Relaxed structures from a DFT study of TaN (P-6m2); WC-type structure, in shear on (11-22) along [11-2-3]

They can include metastable forms, forms that only their symmetry keeps from distorting, and reference structures, such as a clean host or a free molecule. Many lattices were held, and may come from another functional.

The crystal (TaN), relaxed in r2SCAN with its shear strain held at 1.4% and its other strains free:
{"group": "C2", "cell": {"a": 2.959, "b": 5.079, "c": 2.867, "beta": 90.03}, "sites": [["N", "2b", 0, 0.3335, 0.5], ["Ta", "2a", 0, 0.9999, 0]]}

The crystal (TaN), relaxed in r2SCAN with its shear strain held at 3.5% and its other strains free:
{"group": "C2", "cell": {"a": 2.996, "b": 5.07, "c": 2.842, "beta": 90.13}, "sites": [["N", "2b", 0, 0.3336, 0.5], ["Ta", "2a", 0, 0.9997, 0]]}

The crystal (TaN), relaxed in r2SCAN with its shear strain held at 7% and its other strains free:
{"group": "C2", "cell": {"a": 3.057, "b": 5.055, "c": 2.803, "beta": 90.42}, "sites": [["N", "2b", 0, 0.334, 0.5], ["Ta", "2a", 0, 0.9993, 0]]}

The crystal (TaN), relaxed in r2SCAN with its shear strain held at 10.5% and its other strains free:
{"group": "C2", "cell": {"a": 3.121, "b": 5.038, "c": 2.766, "beta": 90.94}, "sites": [["N", "2b", 0, 0.3347, 0.5], ["Ta", "2a", 0, 0.9987, 0]]}

The crystal (TaN), relaxed in r2SCAN with its shear strain held at 14% and its other strains free:
{"group": "C2", "cell": {"a": 3.188, "b": 5.017, "c": 2.734, "beta": 91.65}, "sites": [["N", "2b", 0, 0.3355, 0.5], ["Ta", "2a", 0, 0.9979, 0]]}

The crystal (TaN), relaxed in r2SCAN with its shear strain held at 17.5% and its other strains free:
{"group": "C2", "cell": {"a": 3.258, "b": 4.992, "c": 2.708, "beta": 92.69}, "sites": [["N", "2b", 0, 0.3361, 0.5], ["Ta", "2a", 0, 0.9972, 0]]}

The crystal (TaN), relaxed in r2SCAN with its shear strain held at 21% and its other strains free:
{"group": "C2", "cell": {"a": 3.33, "b": 4.965, "c": 2.688, "beta": 94.05}, "sites": [["N", "2b", 0, 0.3368, 0.5], ["Ta", "2a", 0, 0.9965, 0]]}

The crystal (TaN), relaxed in r2SCAN with its shear strain held at 28% and its other strains free:
{"group": "C2", "cell": {"a": 3.485, "b": 4.916, "c": 2.678, "beta": 98.54}, "sites": [["N", "2b", 0, 0.3369, 0.5], ["Ta", "2a", 0, 0.9964, 0]]}

The crystal (TaN), relaxed in r2SCAN with its shear strain held at 24.5% and its other strains free:
{"group": "C2", "cell": {"a": 3.405, "b": 4.94, "c": 2.676, "beta": 95.96}, "sites": [["N", "2b", 0, 0.3371, 0.5], ["Ta", "2a", 0, 0.9962, 0]]}

The crystal (TaN), relaxed in PBEsol with its shear strain held at 1.4% and its other strains free:
{"group": "C2", "cell": {"a": 2.948, "b": 5.06, "c": 2.855, "beta": 90.03}, "sites": [["N", "2b", 0, 0.3335, 0.5], ["Ta", "2a", 0, 0.9998, 0]]}

The crystal (TaN), relaxed in PBEsol with its shear strain held at 3.5% and its other strains free:
{"group": "C2", "cell": {"a": 2.985, "b": 5.051, "c": 2.83, "beta": 90.12}, "sites": [["N", "2b", 0, 0.3338, 0.5], ["Ta", "2a", 0, 0.9996, 0]]}

The crystal (TaN), relaxed in PBEsol with its shear strain held at 7% and its other strains free:
{"group": "C2", "cell": {"a": 3.046, "b": 5.034, "c": 2.791, "beta": 90.41}, "sites": [["N", "2b", 0, 0.3343, 0.5], ["Ta", "2a", 0, 0.999, 0]]}

The crystal (TaN), relaxed in PBEsol with its shear strain held at 10.5% and its other strains free:
{"group": "C2", "cell": {"a": 3.111, "b": 5.014, "c": 2.755, "beta": 90.9}, "sites": [["N", "2b", 0, 0.3352, 0.5], ["Ta", "2a", 0, 0.9981, 0]]}

The crystal (TaN), relaxed in PBEsol with its shear strain held at 14% and its other strains free:
{"group": "C2", "cell": {"a": 3.178, "b": 4.99, "c": 2.723, "beta": 91.58}, "sites": [["N", "2b", 0, 0.3361, 0.5], ["Ta", "2a", 0, 0.9972, 0]]}

The crystal (TaN), relaxed in PBEsol with its shear strain held at 17.5% and its other strains free:
{"group": "C2", "cell": {"a": 3.247, "b": 4.964, "c": 2.697, "beta": 92.6}, "sites": [["N", "2b", 0, 0.3369, 0.5], ["Ta", "2a", 0, 0.9964, 0]]}

The crystal (TaN), relaxed in PBEsol with its shear strain held at 21% and its other strains free:
{"group": "C2", "cell": {"a": 3.319, "b": 4.934, "c": 2.676, "beta": 93.92}, "sites": [["N", "2b", 0, 0.3378, 0.5], ["Ta", "2a", 0, 0.9955, 0]]}

The crystal (TaN), relaxed in PBEsol with its shear strain held at 28% and its other strains free:
{"group": "C2", "cell": {"a": 3.473, "b": 4.884, "c": 2.665, "beta": 98.34}, "sites": [["N", "2b", 0, 0.338, 0.5], ["Ta", "2a", 0, 0.9953, 0]]}

The crystal (TaN), relaxed in PBEsol with its shear strain held at 24.5% and its other strains free:
{"group": "C2", "cell": {"a": 3.394, "b": 4.91, "c": 2.664, "beta": 95.82}, "sites": [["N", "2b", 0, 0.3382, 0.5], ["Ta", "2a", 0, 0.9952, 0]]}

The crystal (TaN), relaxed in PBEsol with its shear strain held at 31.5% and its other strains free:
{"group": "C2", "cell": {"a": 3.565, "b": 4.901, "c": 2.709, "beta": 103.55}, "sites": [["N", "2b", 0, 0.334, 0.5], ["Ta", "2a", 0, 0.9993, 0]]}

The crystal (TaN), relaxed in RPBE with its shear strain held at 1.4% and its other strains free:
{"group": "C2", "cell": {"a": 2.988, "b": 5.127, "c": 2.895, "beta": 90.03}, "sites": [["N", "2b", 0, 0.3335, 0.5], ["Ta", "2a", 0, 0.9999, 0]]}

The crystal (TaN), relaxed in RPBE with its shear strain held at 3.5% and its other strains free:
{"group": "C2", "cell": {"a": 3.024, "b": 5.118, "c": 2.87, "beta": 90.12}, "sites": [["N", "2b", 0, 0.3336, 0.5], ["Ta", "2a", 0, 0.9997, 0]]}

The crystal (TaN), relaxed in RPBE with its shear strain held at 7% and its other strains free:
{"group": "C2", "cell": {"a": 3.087, "b": 5.102, "c": 2.831, "beta": 90.43}, "sites": [["N", "2b", 0, 0.3339, 0.5], ["Ta", "2a", 0, 0.9994, 0]]}

The crystal (TaN), relaxed in RPBE with its shear strain held at 10.5% and its other strains free:
{"group": "C2", "cell": {"a": 3.152, "b": 5.083, "c": 2.795, "beta": 90.96}, "sites": [["N", "2b", 0, 0.3347, 0.5], ["Ta", "2a", 0, 0.9987, 0]]}

The crystal (TaN), relaxed in RPBE with its shear strain held at 14% and its other strains free:
{"group": "C2", "cell": {"a": 3.22, "b": 5.062, "c": 2.762, "beta": 91.68}, "sites": [["N", "2b", 0, 0.3356, 0.5], ["Ta", "2a", 0, 0.9978, 0]]}

The crystal (TaN), relaxed in RPBE with its shear strain held at 17.5% and its other strains free:
{"group": "C2", "cell": {"a": 3.291, "b": 5.037, "c": 2.736, "beta": 92.77}, "sites": [["N", "2b", 0, 0.3362, 0.5], ["Ta", "2a", 0, 0.9972, 0]]}

The crystal (TaN), relaxed in RPBE with its shear strain held at 21% and its other strains free:
{"group": "C2", "cell": {"a": 3.365, "b": 5.011, "c": 2.718, "beta": 94.27}, "sites": [["N", "2b", 0, 0.3367, 0.5], ["Ta", "2a", 0, 0.9967, 0]]}

The crystal (TaN), relaxed in RPBE with its shear strain held at 28% and its other strains free:
{"group": "C2", "cell": {"a": 3.524, "b": 4.967, "c": 2.716, "beta": 99.3}, "sites": [["N", "2b", 0, 0.3363, 0.5], ["Ta", "2a", 0, 0.997, 0]]}

The crystal (TaN), relaxed in RPBE with its shear strain held at 26.25% and its other strains free:
{"group": "C2", "cell": {"a": 3.482, "b": 4.975, "c": 2.709, "beta": 97.63}, "sites": [["N", "2b", 0, 0.3369, 0.5], ["Ta", "2a", 0, 0.9965, 0]]}

The crystal (TaN), relaxed in RPBE with its shear strain held at 24.5% and its other strains free:
{"group": "C2", "cell": {"a": 3.442, "b": 4.987, "c": 2.708, "beta": 96.36}, "sites": [["N", "2b", 0, 0.3368, 0.5], ["Ta", "2a", 0, 0.9965, 0]]}
